Relaxed point defects in LaBa3H9 (P3m1)

Each is one defect in a periodic cell, named by the atoms that it adds and removes. Nearby atoms may have rearranged, and its site needn't be the most stable one. Unless it was free, the lattice is the bulk crystal's, which may come from another functional.

One La vacancy (Ba27H81La8, net moment 1 μB), relaxed in r2SCAN:
116
Lattice="0 0 10.752 12.919 7.4588 10.752 -12.919 7.4588 10.752" pbc="T T T"
H -2.105 1.274 4.412
H -2.068 3.565 6.111
H -6.436 3.781 6.062
H 2.166 3.706 6.215
H 4.211 2.549 7.957
H -4.212 2.669 8.05
H -0.048 2.513 8.31
H 2.05 1.218 9.858
H 4.298 5.067 9.859
H 8.579 5.034 10.107
H 1.333 4.195 10.217
La -6.768 6.404 10.601
La -0.06 2.087 10.761
La 6.357 6.336 10.753
La 2.482 6.457 10.779
H 1.804 3.924 10.922
H -6.416 4.019 11.142
H -3.922 6.314 11.169
H 8.628 7.299 11.33
H -1.912 3.558 11.412
H 0.335 7.298 11.418
H 6.583 3.96 11.512
H -4.24 5.733 11.535
H -8.761 7.24 11.462
H 4.41 5.881 12.04
H -11.574 8.123 11.994
H 11.334 8.203 12.038
H -6.482 6.137 12.978
H 0.089 2.618 13.107
H 2.086 6.091 13.126
H 10.564 6.107 13.099
H 6.635 6.18 13.14
H 4.289 2.49 13.237
H -4.259 2.542 13.325
Ba -8.594 7.478 14.147
Ba 4.351 7.504 14.117
Ba -4.306 7.596 14.072
Ba -2.064 3.727 14.197
Ba 6.388 3.774 14.207
Ba -0.018 7.399 14.172
Ba 8.636 7.476 14.189
Ba 2.235 3.687 14.271
H -4.374 5.029 14.779
H -2.171 8.785 15.002
H 0.134 4.893 15.136
H -6.41 8.694 15.146
H 2.138 8.654 15.148
H -8.604 4.983 15.199
H 8.592 4.98 15.244
H 4.293 5.073 15.23
H -10.778 8.631 15.189
H 6.481 8.714 15.193
H -2.175 6.213 15.59
H -4.435 7.596 16.766
H -2.204 11.129 16.841
H 0.189 7.447 16.876
H -8.567 7.486 16.862
H 4.377 7.505 16.916
H -6.481 11.146 16.902
H 8.626 7.394 16.996
H 2.199 11.208 16.958
Ba -4.141 5.059 17.448
Ba -2.102 8.519 17.562
Ba -0.046 4.991 17.796
Ba 4.373 5 17.948
Ba -8.563 5.078 17.942
Ba -10.734 8.618 17.941
Ba 10.813 8.614 17.874
Ba 2.241 8.71 17.874
Ba 6.501 8.763 17.879
Ba -0.064 12.353 17.875
Ba -6.494 8.706 17.967
Ba -4.36 12.287 18.005
H -2.179 6.175 18.759
H -0.058 9.782 18.802
H 6.541 6.308 19.032
H 4.364 10.057 19.012
H -6.202 5.821 19.085
H 2.096 6.241 19.073
H -3.499 10.036 19.308
H -8.176 7.501 19.769
H -6.189 10.713 19.792
H -5.365 8.074 20.373
H 10.82 8.535 20.543
H 6.456 8.712 20.537
H 2.32 8.732 20.574
H -0.046 12.401 20.552
H 4.415 7.54 20.78
H 4.24 12.43 20.809
Ba -8.486 9.898 21.329
Ba -0.103 9.83 21.489
La 4.353 9.818 21.467
Ba 8.698 9.824 21.483
La -4.508 10.1 21.494
La -2.021 13.675 21.496
La 1.953 13.678 21.48
H 2.229 11.204 22.035
H -2.384 11.266 22.024
H -6.285 8.551 22.566
H -2.804 8.637 22.631
H 2.979 8.413 22.779
H 5.973 8.496 22.814
H -0.042 13.015 22.814
H 4.292 10.246 23.787
H -4.411 10.2 23.881
H 2.309 13.549 23.86
H -0.003 9.886 24.089
Ba -2.16 11.19 24.845
Ba 6.425 11.14 24.867
Ba 2.11 11.166 24.901
Ba -0.004 14.851 24.862
H -0.019 12.413 25.936
H 0.01 14.844 27.665
H 2.096 13.543 29.761
H -2.23 13.582 29.783
H -0.034 14.786 31.51
